Relaxed point defects in MgPb2Se3 (P-3m1)

Each is one defect in a periodic cell, named by the atoms that it adds and removes. Nearby atoms may have rearranged, and its site needn't be the most stable one. Unless it was free, the lattice is the bulk crystal's, which may come from another functional.

One Se vacancy (Mg9Pb18Se26, charge +2), loosely relaxed in r2SCAN+rVV10:
53
Lattice="-12.4947 0 0 -6.2473 -10.8207 0 -6.2473 3.6069 10.4114" pbc="T T T"
Mg -12.498 -7.218 0.026
Mg -14.574 -3.61 0.016
Mg -10.413 -3.606 0.018
Mg -6.246 -3.607 0.021
Mg -8.344 0.002 0.022
Mg -4.158 0.004 0.024
Se -14.612 -8.415 1.441
Se -10.37 -8.415 1.441
Se -8.336 -4.853 1.438
Se -4.148 -4.858 1.438
Se -12.491 -4.834 1.438
Se -10.453 -1.202 1.448
Se -2.027 -1.198 1.449
Se -6.241 -1.219 1.456
Pb -12.496 -9.555 3.313
Pb -8.364 -2.401 3.29
Pb -4.127 -2.406 3.281
Pb -16.705 -9.591 3.405
Pb -8.29 -9.599 3.397
Pb -14.565 -5.981 3.374
Pb -10.425 -5.98 3.372
Pb -6.248 -5.989 3.402
Pb -12.495 -2.418 3.385
Se -6.24 -3.706 5.107
Se -16.53 0.056 5.105
Se -8.462 0.063 5.109
Se -20.818 -7.212 5.232
Se -16.662 -7.209 5.236
Se -12.492 -7.232 5.222
Se -14.61 -3.598 5.232
Se -10.378 -3.598 5.231
Se -12.496 -0.012 5.242
Pb -6.253 -1.199 6.949
Pb -20.836 -4.867 7.081
Pb -16.646 -4.861 7.088
Pb -12.495 -4.831 7.054
Pb -14.53 -1.236 7.08
Pb -10.46 -1.231 7.079
Pb -16.624 2.416 7.061
Pb -12.494 2.385 7.126
Pb -8.361 2.416 7.067
Se -20.736 -2.331 8.877
Se -16.759 -2.326 8.878
Se -18.743 1.107 8.885
Se -18.748 -5.979 8.998
Se -14.599 1.221 8.995
Se -10.398 1.22 9
Se -22.993 -5.949 9.1
Se -14.498 -5.947 9.101
Se -12.498 -2.481 9.125
Mg -18.736 3.349 10.247
Mg -22.668 -3.473 10.254
Mg -14.821 -3.465 10.257

One Se vacancy (Mg9Pb18Se26, charge -2), loosely relaxed in r2SCAN+rVV10:
53
Lattice="-12.4947 0 0 -6.2473 -10.8207 0 -6.2473 3.6069 10.4114" pbc="T T T"
Mg -6.244 -3.608 0.038
Se -6.241 -8.41 1.359
Se -8.333 -4.838 1.444
Se -4.146 -4.836 1.442
Se -10.396 -1.22 1.395
Se -2.081 -1.222 1.396
Se -14.531 -8.424 1.457
Se -10.447 -8.42 1.452
Se -12.485 -4.805 1.472
Se -6.235 -1.229 1.451
Pb -14.243 1.09 3.346
Pb -12.494 -9.592 3.36
Pb -14.561 -5.973 3.357
Pb -10.424 -5.979 3.353
Pb -6.245 -6.009 3.37
Pb -8.365 -2.348 3.391
Pb -4.121 -2.345 3.391
Pb -10.739 1.091 3.354
Pb -12.49 -1.975 3.453
Se -20.787 -7.271 5.205
Se -16.69 -7.266 5.202
Se -12.491 -7.214 5.234
Se -14.539 -3.562 5.199
Se -10.442 -3.558 5.195
Se -6.242 -3.614 5.169
Se -16.609 -0.002 5.203
Se -8.371 -0.006 5.2
Pb -12.492 1.959 6.941
Pb -16.667 -4.856 7.046
Pb -20.805 -4.85 7.049
Pb -12.488 -4.819 7.032
Pb -18.734 -1.237 7.043
Pb -16.615 2.341 7.011
Pb -8.365 2.338 7.01
Pb -14.243 -1.101 7.052
Pb -10.737 -1.1 7.058
Se -18.744 -6.021 8.93
Se -16.697 -2.404 8.947
Se -22.895 -5.99 8.961
Se -14.589 -5.991 8.962
Se -20.781 -2.408 8.952
Se -12.492 -2.42 9.046
Se -18.745 1.222 8.952
Se -14.584 1.213 9.006
Se -10.406 1.214 9.005
Mg -20.774 -7.157 10.409
Mg -16.703 -7.158 10.409
Mg -12.49 -7.219 10.364
Mg -22.787 -3.612 10.409
Mg -18.739 -3.611 10.407
Mg -14.689 -3.61 10.407
Mg -20.775 -0.062 10.404
Mg -16.701 -0.063 10.405

One Se vacancy (Mg9Pb18Se26, charge +1, atomic moments summing to 0.4 μB), relaxed in r2SCAN+rVV10:
53
Lattice="-12.4947 0 0 -6.2473 -10.8207 0 -6.2473 3.6069 10.4114" pbc="T T T"
Mg -12.495 -7.212 0.022
Mg -14.568 -3.609 0.005
Mg -10.419 -3.607 0.005
Mg -6.247 -3.608 0.029
Mg -8.35 0.008 0.033
Mg -4.147 0.009 0.034
Se -12.492 -4.836 1.438
Se -8.337 -4.843 1.444
Se -4.15 -4.843 1.449
Se -14.616 -8.406 1.45
Se -10.367 -8.405 1.452
Se -10.447 -1.217 1.46
Se -6.243 -1.217 1.467
Se -2.04 -1.214 1.466
Pb -16.841 -9.514 3.32
Pb -8.15 -9.519 3.317
Pb -6.248 -6.163 3.286
Pb -8.349 -2.393 3.33
Pb -4.144 -2.396 3.323
Pb -12.494 -9.568 3.353
Pb -14.577 -5.984 3.376
Pb -10.413 -5.984 3.372
Pb -12.495 -2.407 3.38
Se -18.742 -3.737 5.139
Se -16.565 0.062 5.139
Se -8.422 0.063 5.139
Se -20.813 -7.218 5.218
Se -16.668 -7.214 5.22
Se -12.493 -7.214 5.232
Se -14.602 -3.597 5.246
Se -10.389 -3.598 5.247
Se -12.497 0.002 5.227
Pb -6.244 -1.242 6.853
Pb -20.821 -4.854 7.075
Pb -16.665 -4.848 7.074
Pb -12.495 -4.827 7.096
Pb -14.56 -1.217 7.063
Pb -10.427 -1.214 7.064
Pb -16.636 2.389 7.055
Pb -12.494 2.391 7.12
Pb -8.348 2.385 7.056
Se -20.758 -2.336 8.886
Se -16.735 -2.332 8.89
Se -18.745 1.118 8.89
Se -18.747 -5.984 9.01
Se -14.589 1.23 8.997
Se -10.406 1.229 9.002
Se -22.994 -5.955 9.114
Se -14.498 -5.954 9.116
Se -12.496 -2.462 9.118
Mg -22.688 -3.474 10.272
Mg -14.799 -3.471 10.273
Mg -18.742 3.352 10.265

One Se vacancy (Mg9Pb18Se26, charge -1, atomic moments summing to 0.5 μB), relaxed in r2SCAN+rVV10:
53
Lattice="-12.4947 0 0 -6.2473 -10.8207 0 -6.2473 3.6069 10.4114" pbc="T T T"
Mg -14.537 -10.781 0.002
Mg -10.444 -10.783 -0.001
Mg -6.244 -3.612 0.032
Se -6.24 -8.42 1.378
Se -8.342 -4.84 1.438
Se -4.138 -4.838 1.438
Se -10.398 -1.217 1.403
Se -6.237 -1.229 1.449
Se -2.078 -1.217 1.403
Se -14.546 -8.432 1.47
Se -10.434 -8.433 1.462
Se -12.487 -4.792 1.473
Pb -6.246 -6.007 3.341
Pb -12.493 -9.596 3.367
Pb -14.568 -5.995 3.36
Pb -10.417 -5.999 3.357
Pb -8.355 -2.362 3.363
Pb -4.13 -2.356 3.367
Pb -12.49 -2.121 3.425
Pb -14.307 1.108 3.38
Pb -10.69 1.099 3.389
Se -20.778 -7.268 5.207
Se -16.702 -7.27 5.202
Se -12.491 -7.218 5.229
Se -14.528 -3.557 5.2
Se -10.45 -3.561 5.195
Se -6.241 -3.61 5.173
Se -16.588 -0.001 5.204
Se -8.392 -0.006 5.2
Pb -20.808 -4.832 7.046
Pb -16.663 -4.834 7.044
Pb -18.733 -1.233 7.036
Pb -14.294 -1.109 7.017
Pb -10.674 -1.116 7.025
Pb -12.492 2.103 6.97
Pb -16.623 2.355 7.038
Pb -8.357 2.351 7.036
Pb -12.489 -4.821 7.063
Se -18.742 -6.033 8.93
Se -20.792 -2.396 8.942
Se -16.682 -2.395 8.933
Se -22.885 -5.988 8.965
Se -14.597 -5.989 8.965
Se -12.494 -2.407 9.025
Se -18.742 1.222 8.952
Se -14.582 1.21 8.997
Se -10.411 1.211 8.998
Mg -12.49 -7.214 10.37
Mg -22.811 -3.611 10.41
Mg -18.738 -3.613 10.406
Mg -14.664 -3.61 10.405
Mg -20.786 -0.044 10.401
Mg -16.69 -0.046 10.399

One Pb vacancy (Mg9Pb17Se27, charge -2), relaxed in r2SCAN+rVV10:
53
Lattice="-12.4947 0 0 -6.2473 -10.8207 0 -6.2473 3.6069 10.4114" pbc="T T T"
Mg -8.336 -7.208 0.001
Mg -12.491 -0.018 0.008
Se -12.487 -4.823 1.335
Se -14.588 -8.437 1.434
Se -10.391 -8.44 1.436
Se -6.244 -8.437 1.418
Se -8.294 -4.843 1.449
Se -4.188 -4.846 1.447
Se -10.405 -1.206 1.449
Se -6.242 -1.224 1.43
Se -2.077 -1.21 1.448
Pb -12.496 -9.561 3.329
Pb -8.347 -2.396 3.339
Pb -4.149 -2.394 3.338
Pb -16.691 -9.576 3.401
Pb -8.309 -9.581 3.388
Pb -14.603 -5.998 3.375
Pb -10.377 -6.001 3.382
Pb -6.249 -6.035 3.418
Pb -12.492 -2.347 3.406
Se -16.655 -7.217 5.177
Se -12.493 -7.221 5.205
Se -8.329 -7.225 5.177
Se -18.74 -3.605 5.209
Se -14.594 -3.596 5.225
Se -10.391 -3.598 5.224
Se -12.5 0.03 5.173
Se -8.308 -0.007 5.195
Se -4.187 -0.006 5.197
Pb -12.493 -4.837 7.034
Pb -20.769 -4.922 7.074
Pb -16.71 -4.917 7.082
Pb -18.739 -1.236 7.093
Pb -14.534 -1.129 7.065
Pb -10.456 -1.13 7.064
Pb -16.569 2.37 7.068
Pb -8.416 2.371 7.072
Se -20.864 -2.397 8.927
Se -16.629 -2.395 8.931
Se -18.746 1.248 8.934
Se -22.918 -5.995 8.969
Se -18.746 -5.951 8.995
Se -14.569 -5.991 8.971
Se -12.499 -2.393 8.96
Se -14.612 1.193 8.986
Se -10.381 1.193 8.989
Mg -22.899 -3.603 10.41
Mg -18.74 -3.622 10.388
Mg -16.629 0.015 10.391
Mg -12.496 0.03 10.356
Mg -8.358 0.012 10.385
Mg -14.554 3.587 10.366
Mg -10.44 3.584 10.367

One interstitial Se atom (Mg9Pb18Se28, charge -2), loosely relaxed in r2SCAN+rVV10:
55
Lattice="-12.4947 0 0 -6.2473 -10.8207 0 -6.2473 3.6069 10.4114" pbc="T T T"
Mg -8.318 -7.155 0.026
Mg -4.179 -7.153 0.027
Mg -10.344 -3.623 0.025
Mg -2.158 -3.636 0.026
Mg -8.279 -0.048 0.036
Mg -4.214 -0.049 0.038
Se -12.488 -4.863 1.435
Se -8.338 -4.831 1.433
Se -4.168 -4.839 1.444
Se -6.246 -1.233 1.442
Se -14.537 -8.427 1.456
Se -10.436 -8.436 1.456
Se -6.251 -7.769 1.605
Se -9.873 -1.529 1.626
Se -2.618 -1.549 1.595
Se -12.51 0.018 1.741
Pb -16.707 -9.62 3.203
Pb -8.284 -9.59 3.23
Pb -12.498 -2.346 3.17
Pb -12.498 -9.611 3.338
Pb -14.586 -5.989 3.332
Pb -10.415 -5.983 3.333
Pb -6.254 -5.768 3.435
Pb -8.153 -2.522 3.467
Pb -4.336 -2.514 3.459
Se -16.659 -7.175 5.219
Se -12.498 -7.22 5.21
Se -8.33 -7.17 5.227
Se -14.606 -3.634 5.24
Se -10.382 -3.635 5.236
Se -16.68 -0.022 5.228
Se -8.3 -0.024 5.23
Se -12.483 -0.004 5.297
Se -18.74 -3.597 5.722
Pb -12.494 -4.772 6.973
Pb -14.566 -1.225 7.024
Pb -10.411 -1.228 7.026
Pb -16.608 2.346 6.976
Pb -8.383 2.346 6.974
Pb -12.493 2.39 7.008
Pb -20.857 -4.846 7.122
Pb -16.627 -4.845 7.126
Pb -18.735 -1.188 7.13
Se -12.495 -2.361 8.919
Se -14.561 1.205 8.912
Se -10.445 1.2 8.908
Se -18.744 -6.027 9.04
Se -20.85 -2.374 9.048
Se -16.635 -2.377 9.043
Se -22.879 -5.972 9.089
Se -14.603 -5.974 9.084
Se -18.745 1.202 9.061
Mg -12.494 -7.192 9.744
Mg -18.739 -3.618 10.382
Mg -12.498 0.001 10.382

One interstitial Se atom (Mg9Pb18Se28, charge -1, atomic moments summing to 0.6 μB), loosely relaxed in r2SCAN+rVV10:
55
Lattice="-12.4947 0 0 -6.2473 -10.8207 0 -6.2473 3.6069 10.4114" pbc="T T T"
Mg -12.474 -7.225 0.011
Mg -8.327 -7.185 0.005
Mg -10.337 -3.653 0.033
Mg -2.145 -3.678 0.028
Mg -8.266 -0.041 0.026
Mg -4.177 -0.042 0.03
Se -10.383 -8.462 1.463
Se -14.538 -8.45 1.463
Se -6.161 -7.806 1.453
Se -12.474 -4.852 1.465
Se -8.314 -4.843 1.46
Se -4.18 -4.84 1.479
Se -2.513 -1.57 1.527
Se -6.231 -1.249 1.45
Se -9.998 -1.462 1.558
Se -12.742 0.33 1.776
Pb -12.49 -2.234 3.174
Pb -16.669 -9.661 3.27
Pb -12.522 -9.623 3.342
Pb -14.571 -5.986 3.342
Pb -10.427 -5.95 3.344
Pb -6.236 -5.871 3.447
Pb -8.221 -2.473 3.387
Pb -4.264 -2.496 3.404
Pb -8.5 -9.554 3.497
Se -16.643 -7.225 5.216
Se -12.485 -7.233 5.223
Se -14.55 -3.612 5.205
Se -10.425 -3.603 5.198
Se -8.321 -0.029 5.213
Se -20.833 -7.164 5.263
Se -16.736 -0.062 5.271
Se -12.492 0.003 5.321
Se -18.736 -3.621 5.534
Pb -12.48 -4.775 6.974
Pb -10.436 -1.219 7.04
Pb -16.618 2.333 7.039
Pb -8.372 2.327 6.997
Pb -20.836 -4.811 7.09
Pb -16.62 -4.837 7.072
Pb -18.753 -1.238 7.114
Pb -14.55 -1.238 7.061
Pb -12.478 2.391 7.073
Se -12.496 -2.349 8.913
Se -14.553 1.194 8.946
Se -10.445 1.186 8.93
Se -22.865 -5.992 9.044
Se -18.728 -6.001 9.029
Se -14.596 -5.995 9.025
Se -16.651 -2.402 9.028
Se -20.828 -2.391 9.057
Se -18.731 1.173 9.052
Mg -12.47 -7.222 9.788
Mg -22.846 -3.552 10.4
Mg -12.49 -0.015 10.405

One interstitial Mg atom (Mg10Pb18Se27, charge +2), loosely relaxed in r2SCAN+rVV10:
55
Lattice="-12.4947 0 0 -6.2473 -10.8207 0 -6.2473 3.6069 10.4114" pbc="T T T"
Mg -14.576 -10.791 0.012
Mg -16.637 -7.226 0.014
Mg -12.517 -7.226 0.015
Se -10.386 -8.433 1.412
Se -6.261 -8.431 1.416
Se -12.467 -4.814 1.417
Se -8.324 -4.822 1.443
Se -4.185 -4.815 1.411
Se -10.403 -1.232 1.422
Se -6.244 -1.234 1.417
Se -2.077 -1.228 1.43
Se -14.569 -8.434 1.575
Pb -14.579 -5.606 3.207
Pb -10.75 1.024 3.211
Pb -5.914 1.024 3.206
Pb -8.326 -9.582 3.359
Pb -10.406 -5.977 3.359
Pb -6.253 -5.977 3.358
Pb -12.487 -2.388 3.364
Pb -8.327 -2.386 3.362
Pb -4.172 -2.39 3.363
Mg -14.578 -8.409 4.236
Se -16.63 -7.232 5.171
Se -12.526 -7.233 5.168
Se -8.329 -7.203 5.206
Se -14.576 -3.565 5.23
Se -10.406 -3.607 5.208
Se -6.249 -3.608 5.206
Se -16.624 -0.016 5.228
Se -12.526 -0.018 5.228
Se -8.33 0.033 5.191
Pb -20.822 -4.828 7.073
Pb -16.671 -4.833 7.062
Pb -12.479 -4.83 7.063
Pb -18.75 -1.236 7.067
Pb -14.574 -1.225 7.133
Pb -10.401 -1.234 7.067
Pb -16.648 2.393 7.062
Pb -12.5 2.394 7.062
Pb -8.329 2.381 7.378
Se -22.897 -5.984 8.993
Se -18.759 -5.983 8.991
Se -14.583 -5.981 8.979
Se -20.828 -2.391 8.998
Se -16.661 -2.395 8.986
Se -12.498 -2.395 8.981
Se -18.727 1.217 8.991
Se -14.581 1.229 8.982
Se -10.433 1.219 8.986
Mg -16.655 -7.217 10.394
Mg -12.496 -7.214 10.397
Mg -14.573 -3.56 10.404
Mg -16.617 -0.024 10.407
Mg -12.534 -0.024 10.404
Mg -8.33 0.006 10.398

One interstitial Pb atom (Mg9Pb19Se27, charge +2), loosely relaxed in r2SCAN+rVV10:
55
Lattice="-12.4947 0 0 -6.2473 -10.8207 0 -6.2473 3.6069 10.4114" pbc="T T T"
Mg -12.492 -7.191 0.041
Se -6.253 -8.29 1.337
Se -10.244 -1.307 1.288
Se -2.259 -1.31 1.256
Se -10.399 -8.445 1.448
Se -12.492 -4.806 1.449
Se -8.314 -4.835 1.42
Se -4.173 -4.841 1.416
Se -6.247 -1.234 1.415
Se -14.587 -8.445 1.451
Pb -12.512 -0.105 2.488
Pb -12.503 -9.62 3.344
Pb -14.612 -5.999 3.342
Pb -10.379 -5.995 3.346
Pb -6.248 -5.97 3.316
Pb -8.312 -2.387 3.293
Pb -4.181 -2.386 3.285
Pb -16.323 -9.373 3.567
Pb -8.673 -9.358 3.56
Pb -12.489 -2.885 3.633
Se -16.647 -7.158 5.23
Se -12.496 -7.22 5.187
Se -8.342 -7.157 5.223
Se -14.645 -3.64 5.225
Se -10.341 -3.642 5.226
Se -6.248 -3.598 5.208
Se -8.3 -0.018 5.21
Se -4.193 -0.019 5.2
Se -12.468 0.051 5.493
Pb -16.652 2.361 7.05
Pb -20.753 -4.796 7.124
Pb -16.727 -4.788 7.119
Pb -12.496 -4.834 7.055
Pb -18.736 -1.276 7.097
Pb -14.543 -1.196 7.115
Pb -10.429 -1.206 7.128
Pb -12.494 2.398 7.13
Pb -8.338 2.362 7.053
Se -22.878 -5.968 8.913
Se -14.616 -5.965 8.907
Se -12.499 -2.393 8.936
Se -18.743 1.196 8.922
Se -14.556 1.211 8.93
Se -10.451 1.203 8.925
Se -20.775 -2.406 9.03
Se -16.702 -2.399 9.021
Se -18.744 -5.913 9.054
Mg -12.503 -7.175 9.867
Mg -16.699 -7.22 10.387
Mg -14.578 -3.589 10.395
Mg -10.413 -3.597 10.401
Mg -16.634 -0.025 10.386
Mg -12.498 -0.014 10.389
Mg -8.353 -0.033 10.383
Mg -14.547 3.602 10.396

One interstitial Pb atom (Mg9Pb19Se27, charge +1, atomic moments summing to 0.5 μB), loosely relaxed in r2SCAN+rVV10:
55
Lattice="-12.4947 0 0 -6.2473 -10.8207 0 -6.2473 3.6069 10.4114" pbc="T T T"
Mg -14.522 -10.8 0.047
Mg -10.472 -10.801 0.043
Mg -16.65 -7.218 0.078
Mg -12.494 -7.213 0.083
Mg -8.339 -7.22 0.078
Mg -14.615 -3.626 0.069
Mg -10.377 -3.624 0.071
Mg -6.249 -3.61 0.073
Pb -12.496 -0.086 0.776
Se -14.566 -8.433 1.529
Se -10.413 -8.437 1.529
Se -8.346 -4.855 1.52
Se -4.145 -4.858 1.525
Se -12.491 -4.807 1.503
Se -6.248 -1.214 1.523
Se -6.251 -8.143 1.645
Se -10.009 -1.371 1.571
Se -2.482 -1.363 1.555
Pb -16.663 -9.632 3.423
Pb -12.499 -9.596 3.416
Pb -14.557 -5.978 3.4
Pb -10.443 -5.98 3.398
Pb -6.251 -5.881 3.447
Pb -8.215 -2.466 3.444
Pb -4.28 -2.458 3.443
Pb -12.489 -2.274 3.356
Pb -2.076 1.186 3.434
Se -20.816 -7.222 5.244
Se -16.667 -7.227 5.243
Se -14.574 -3.552 5.214
Se -10.412 -3.554 5.213
Se -8.344 -0.041 5.248
Se -16.647 -0.042 5.254
Se -12.487 0.01 5.336
Se -18.741 -3.618 5.424
Se -12.498 -7.216 5.509
Pb -12.494 -4.472 6.924
Pb -16.383 2.208 6.98
Pb -8.61 2.204 6.973
Pb -20.854 -4.814 7.145
Pb -16.632 -4.81 7.144
Pb -12.489 2.4 7.134
Pb -18.74 -1.267 7.188
Pb -14.565 -1.224 7.166
Pb -10.413 -1.224 7.169
Mg -12.499 -7.169 8.27
Se -22.828 -5.952 9.019
Se -18.745 -5.967 9.037
Se -14.661 -5.954 9.019
Se -18.746 1.139 9.031
Se -14.52 1.19 9.03
Se -10.479 1.186 9.026
Se -20.834 -2.385 9.071
Se -16.654 -2.388 9.068
Se -12.496 -2.372 9.069

Se in place of one Mg atom (Mg8Pb18Se28, charge -2), loosely relaxed in r2SCAN+rVV10:
54
Lattice="-12.4947 0 0 -6.2473 -10.8207 0 -6.2473 3.6069 10.4114" pbc="T T T"
Se -2.582 -1.634 1.205
Se -13.286 -0.064 1.221
Se -10.415 -8.471 1.408
Se -14.525 -8.414 1.443
Se -12.453 -4.854 1.397
Se -8.322 -4.863 1.408
Se -4.165 -4.802 1.422
Se -6.253 -1.229 1.422
Se -6.125 -8.119 1.481
Se -10.092 -1.348 1.494
Pb -12.45 -2.18 3.108
Pb -16.662 -9.61 3.23
Pb -8.316 -9.485 3.328
Pb -14.552 -5.939 3.345
Pb -12.492 -9.609 3.356
Pb -10.42 -5.962 3.355
Pb -6.206 -5.925 3.362
Pb -8.297 -2.444 3.386
Pb -16.722 -2.444 3.533
Se -10.525 -3.603 5.136
Se -16.6 -7.246 5.155
Se -12.5 -7.223 5.211
Se -8.365 -7.121 5.218
Se -14.509 -3.584 5.189
Se -16.638 0.036 5.212
Se -12.484 0.022 5.189
Se -8.339 0.021 5.186
Se -18.729 -3.61 5.284
Pb -18.741 -8.397 6.979
Pb -20.902 -4.808 7.043
Pb -16.599 -4.813 7.031
Pb -14.546 -1.22 7.03
Pb -10.436 -1.23 6.977
Pb -18.702 -1.19 7.061
Pb -8.292 2.385 7.139
Pb -12.499 -4.9 7.177
Pb -16.685 2.429 7.164
Se -10.541 1.165 8.796
Se -18.774 -5.968 8.936
Se -14.739 -5.939 8.913
Se -12.495 -2.38 8.937
Se -18.713 1.1 8.929
Se -14.546 1.217 8.918
Se -22.81 -5.933 8.955
Se -20.828 -2.401 8.961
Se -16.629 -2.385 8.953
Mg -16.787 -7.208 10.313
Mg -20.734 -0.166 10.288
Mg -20.77 -7.209 10.404
Mg -22.86 -3.563 10.397
Mg -18.705 -3.608 10.381
Mg -14.559 -3.625 10.394
Mg -16.607 -0.005 10.388
Mg -12.498 0.003 10.406

Se in place of one Mg atom (Mg8Pb18Se28, charge -4), loosely relaxed in r2SCAN+rVV10:
54
Lattice="-12.4947 0 0 -6.2473 -10.8207 0 -6.2473 3.6069 10.4114" pbc="T T T"
Mg -6.256 -3.611 0.021
Se -12.514 -0.001 1.077
Se -14.526 -8.404 1.392
Se -10.47 -8.406 1.395
Se -12.5 -4.855 1.37
Se -8.358 -4.817 1.428
Se -4.155 -4.829 1.431
Se -6.258 -1.222 1.434
Se -6.266 -7.704 1.521
Se -9.808 -1.54 1.618
Se -2.709 -1.54 1.601
Pb -16.888 -9.727 2.815
Pb -8.129 -9.73 2.839
Pb -12.508 -2.136 2.835
Pb -12.514 -9.618 3.334
Pb -14.595 -5.986 3.327
Pb -10.422 -5.982 3.325
Pb -6.259 -5.839 3.535
Pb -8.195 -2.514 3.587
Pb -4.315 -2.516 3.579
Se -12.496 0.013 5.137
Se -16.626 -7.24 5.161
Se -12.506 -7.22 5.228
Se -8.379 -7.243 5.161
Se -14.525 -3.628 5.19
Se -10.486 -3.628 5.193
Se -8.346 0.042 5.177
Se -4.168 0.036 5.175
Se -18.754 -3.622 5.667
Pb -18.746 -8.433 6.887
Pb -14.561 -1.209 6.902
Pb -10.435 -1.209 6.901
Pb -20.957 -4.889 7.075
Pb -16.551 -4.881 7.069
Pb -18.753 -1.104 7.069
Pb -12.503 -4.895 7.192
Pb -16.701 2.396 7.153
Pb -8.303 2.403 7.168
Se -12.505 -2.322 8.872
Se -14.542 1.193 8.884
Se -10.477 1.191 8.884
Se -22.856 -5.965 9.049
Se -18.755 -6.034 8.955
Se -14.664 -5.961 9.042
Se -20.882 -2.364 8.955
Se -16.63 -2.366 8.951
Se -18.754 1.154 8.997
Mg -18.752 -3.6 10.293
Mg -14.611 -3.521 10.372
Mg -10.407 -3.523 10.372
Mg -16.593 -0.032 10.385
Mg -8.422 -0.036 10.386
Mg -14.501 3.576 10.391
Mg -10.509 3.577 10.389

Se in place of one Mg atom (Mg8Pb18Se28, charge -3, atomic moments summing to 0.6 μB), loosely relaxed in r2SCAN+rVV10:
54
Lattice="-12.4947 0 0 -6.2473 -10.8207 0 -6.2473 3.6069 10.4114" pbc="T T T"
Mg -6.259 -3.617 0.016
Se -12.513 0.29 1.113
Se -14.544 -8.429 1.4
Se -10.453 -8.428 1.401
Se -12.5 -4.851 1.403
Se -8.339 -4.845 1.431
Se -4.174 -4.85 1.434
Se -6.258 -1.231 1.433
Se -6.258 -7.791 1.463
Se -9.896 -1.517 1.558
Se -2.623 -1.517 1.551
Pb -12.507 -2.116 2.9
Pb -16.776 -9.725 2.989
Pb -8.241 -9.726 3.011
Pb -12.508 -9.621 3.341
Pb -14.588 -5.984 3.339
Pb -10.427 -5.981 3.334
Pb -8.23 -2.492 3.52
Pb -4.288 -2.5 3.506
Pb -6.257 -5.878 3.555
Se -16.622 -7.257 5.176
Se -8.385 -7.255 5.174
Se -12.505 -7.231 5.227
Se -14.498 -3.609 5.153
Se -10.516 -3.612 5.157
Se -12.496 0.004 5.159
Se -8.35 0.033 5.177
Se -4.167 0.021 5.176
Se -18.757 -3.628 5.532
Pb -14.562 -1.222 6.928
Pb -10.436 -1.222 6.93
Pb -12.5 2.389 6.936
Pb -16.567 -4.864 7.04
Pb -8.449 -4.877 7.041
Pb -18.753 -1.125 7.074
Pb -12.506 -4.889 7.165
Pb -16.706 2.39 7.165
Pb -8.298 2.402 7.181
Se -18.756 -6.02 8.937
Se -16.655 -2.376 8.947
Se -12.506 -2.329 8.874
Se -14.543 1.183 8.893
Se -10.476 1.184 8.894
Se -22.831 -5.955 8.996
Se -14.686 -5.949 8.995
Se -20.854 -2.377 8.952
Se -18.754 1.144 9.019
Mg -18.752 -3.608 10.315
Mg -10.386 -3.54 10.35
Mg -14.626 -3.536 10.353
Mg -16.597 -0.057 10.39
Mg -8.415 -0.06 10.39
Mg -14.511 3.577 10.377
Mg -10.503 3.58 10.379

Se in place of one Mg atom (Mg8Pb18Se28, charge +1, atomic moments summing to 0.7 μB), relaxed in r2SCAN+rVV10:
54
Lattice="-12.4947 0 0 -6.2473 -10.8207 0 -6.2473 3.6069 10.4114" pbc="T T T"
Se -6.257 -10.813 0.009
Mg -16.644 -7.183 0.005
Mg -12.499 -7.214 0.003
Mg -10.366 -3.63 0.027
Mg -6.24 -3.606 -0.001
Mg -8.29 -0.025 0.039
Se -6.278 -8.483 1.4
Se -14.586 -8.428 1.438
Se -10.41 -8.432 1.433
Se -8.301 -4.854 1.442
Se -12.497 -4.817 1.426
Se -2.048 -1.163 1.354
Se -4.158 -4.814 1.46
Se -10.253 -1.305 1.532
Se -6.204 -1.224 1.457
Pb -12.504 -9.582 3.345
Pb -10.422 -5.989 3.331
Pb -12.46 -2.377 3.344
Pb -16.63 -9.631 3.372
Pb -8.357 -9.599 3.37
Pb -14.566 -5.991 3.358
Pb -6.243 -5.967 3.369
Pb -8.325 -2.406 3.361
Pb -4.145 -2.368 3.381
Se -20.81 -7.197 5.203
Se -16.662 -7.214 5.204
Se -12.483 -7.208 5.208
Se -14.575 -3.599 5.204
Se -10.413 -3.612 5.205
Se -6.24 -3.61 5.194
Se -12.505 -0.004 5.202
Se -8.325 0.002 5.205
Se -4.176 -0.015 5.207
Pb -20.849 -4.849 7.038
Pb -16.66 -4.807 7.047
Pb -18.742 -1.241 7.043
Pb -8.353 2.422 7.044
Pb -12.529 -4.84 7.072
Pb -14.565 -1.224 7.081
Pb -10.421 -1.22 7.055
Pb -16.637 2.39 7.05
Pb -12.481 2.372 7.068
Se -18.781 -5.984 8.949
Se -14.743 -5.903 8.867
Se -20.825 -2.399 8.946
Se -22.93 -6.038 9.047
Se -16.688 -2.361 8.964
Se -12.49 -2.396 8.986
Se -14.577 1.22 8.977
Se -10.401 1.216 8.974
Se -18.712 1.251 8.998
Mg -16.697 -7.181 10.366
Mg -14.627 -3.584 10.377
Mg -8.336 -0.03 10.398
